Relaxed structures from a DFT study of Si on Ga's site next to interstitial O in Ga2O3 (C2/m)

They can include metastable forms and reference structures, such as a clean host or a free molecule. Learned potentials proposed many of the starting structures, and made any amorphous part.

A periodic cell (Ga67O103Si, charge -1), relaxed in r2SCAN:
171
Lattice="-3.3555 -4.5596 -11.2827 -1.3864 -12.1589 5.6413 -10.8701 6.0794 -5.6413" pbc="T T T"
Ga -13.528 1.507 -15.273
O -13.075 -4.524 -13.514
O -13.078 -1.503 -13.504
O -13.081 1.535 -13.497
Ga -10.149 -2.99 -12.958
Ga -10.172 0.102 -12.964
O -9.171 -4.527 -12.685
O -9.19 -1.447 -12.655
Ga -13.349 -6.044 -12.321
Ga -13.418 -3.021 -12.346
Ga -13.418 0.008 -12.338
O -11.524 -5.958 -11.715
O -11.505 -2.977 -11.675
O -11.514 0.008 -11.659
O -5.403 -4.559 -11.627
O -13.576 -4.51 -10.954
O -7.473 -6.091 -10.911
O -7.421 -2.997 -10.92
O -13.575 -1.497 -10.939
O -13.522 -7.632 -10.784
Ga -11.609 -4.473 -10.342
Ga -11.652 1.526 -10.274
Ga -5.587 -6.082 -10.23
Ga -5.558 -3.033 -10.227
Ga -11.667 -1.487 -10.247
O -9.697 -4.505 -9.977
O -9.856 -7.617 -9.873
O -3.673 -6.078 -9.909
O -9.75 -1.505 -9.905
O -9.761 1.514 -9.886
Ga -11.833 -7.621 -9.818
Ga -8.839 -9.139 -9.627
Ga -8.852 -6.088 -9.625
Ga -8.74 -3.012 -9.602
Ga -8.764 0.008 -9.604
O -12.004 -12.213 -9.092
O -5.919 -7.604 -9.079
O -11.854 -5.829 -9.143
O -5.942 -4.559 -9.076
O -12.008 -2.99 -9.102
O -5.866 -1.503 -9.065
O -12.03 0.021 -9.092
O -12.015 3.039 -9.1
O -11.712 -9.444 -9.011
O -12.617 -7.708 -7.959
O -8.284 -9.144 -7.872
O -8.356 -6.106 -7.851
O -8.37 -12.126 -7.83
O -8.334 -3.063 -7.82
O -8.309 -0.009 -7.833
Si -11.67 -8.983 -7.365
Ga -5.405 -13.678 -7.294
Ga -5.428 -10.656 -7.301
Ga -5.449 -7.608 -7.309
Ga -11.664 -6.2 -7.317
Ga -5.504 -4.591 -7.298
Ga -11.551 -3.1 -7.328
Ga -5.366 -1.514 -7.289
Ga -11.569 -0.028 -7.317
Ga -11.588 3.025 -7.312
O -4.406 -12.163 -7.007
O -10.702 -10.433 -6.981
O -4.458 -9.12 -7.025
O -4.466 -6.086 -7.024
O -10.621 -4.647 -6.968
O -10.58 -1.549 -7.017
O -10.592 1.505 -7.021
O -10.593 4.544 -7.007
O -10.525 -7.782 -6.921
O -4.532 -3.108 -6.915
Ga -8.664 -13.657 -6.681
Ga -8.71 -10.599 -6.682
Ga -8.651 -7.635 -6.693
Ga -8.722 -4.598 -6.674
Ga -2.588 -3.052 -6.672
Ga -8.665 -1.534 -6.676
Ga -8.685 1.514 -6.688
O -12.824 -9.222 -6.073
O -6.764 -13.656 -6.008
O -6.772 -10.639 -6.007
O -6.78 -7.607 -6.003
O -6.825 -4.594 -5.987
O -6.771 -1.529 -6.003
O -6.804 1.53 -5.99
O -12.944 -6.049 -5.912
O -8.835 -12.129 -5.286
O -8.804 -9.145 -5.259
O -8.846 -6.106 -5.268
O -2.698 -4.55 -5.286
O -8.846 -3.049 -5.267
O -8.84 -0.004 -5.288
O -8.849 3.034 -5.286
O -2.688 -1.557 -5.232
Ga -6.931 -12.14 -4.606
Ga -6.925 -9.125 -4.596
Ga -6.958 -6.076 -4.585
Ga -6.95 -3.048 -4.601
Ga -6.941 -0.023 -4.604
Ga -6.942 3.001 -4.591
Ga -13.085 -7.559 -4.549
O -5.044 -15.22 -4.296
O -5.022 -12.127 -4.306
O -5.02 -9.114 -4.261
O -5.033 -6.076 -4.278
O -11.15 -1.529 -4.259
O -11.179 1.523 -4.283
O -11.18 -7.595 -4.249
O -11.162 -4.55 -4.215
O -5.046 -3.052 -4.224
O -5.035 -0.024 -4.225
Ga -4.098 -13.677 -3.951
Ga -4.006 -10.628 -3.986
Ga -10.174 -9.113 -3.995
Ga -4.032 -7.59 -3.987
Ga -10.178 -6.078 -3.969
Ga -4.035 -4.564 -3.976
Ga -10.18 0.008 -3.993
Ga -10.191 3.043 -3.992
Ga -10.154 -3.041 -3.937
Ga -4.045 -1.542 -3.946
O -7.288 -10.634 -3.433
O -7.289 -7.603 -3.442
O -7.309 -4.558 -3.427
O -7.302 -1.529 -3.446
O -7.289 1.498 -3.437
O -3.574 -10.659 -2.199
O -9.716 -9.13 -2.213
O -3.562 -7.596 -2.214
O -9.718 -6.101 -2.198
O -3.559 -4.554 -2.204
O -9.698 -3.043 -2.155
O -3.564 -1.523 -2.182
O -3.575 1.536 -2.191
O -4.143 -13.666 -2.135
Ga -6.861 -10.599 -1.655
Ga -6.802 -7.584 -1.678
Ga -6.829 -1.493 -1.671
Ga -6.847 -4.543 -1.645
O -5.822 -9.105 -1.382
O -5.816 -6.063 -1.422
O -5.847 -3.025 -1.363
O -5.91 -12.088 -1.251
O -11.933 -4.557 -1.336
Ga -3.907 -9.121 -1.054
Ga -10.066 -7.617 -1.052
Ga -3.977 -12.141 -1
Ga -3.922 -6.077 -1.049
Ga -10.005 -4.578 -1.001
Ga -3.942 -3.043 -1.03
Ga -3.927 0.006 -1.037
O -2.02 -9.132 -0.367
O -8.154 -7.651 -0.39
O -2.033 -6.084 -0.364
O -8.167 -4.659 -0.362
O -2.046 -3.044 -0.358
O -4.055 -7.627 0.345
O -4.1 -10.63 0.376
O -10.211 -6.116 0.371
O -4.107 -4.558 0.363
Ga -2.177 -7.61 1.031
Ga -8.244 -6.186 0.963
Ga -2.222 -4.566 1.05
Ga -2.198 -10.635 1.06
O -6.325 -6.158 1.271
O -6.406 -9.146 1.371
Ga -5.429 -10.664 1.678
Ga -5.374 -7.65 1.658
O -2.548 -9.112 2.219
O -2.537 -6.099 2.203
O -2.57 -12.136 2.262
Ga -2.072 -12.151 4.02
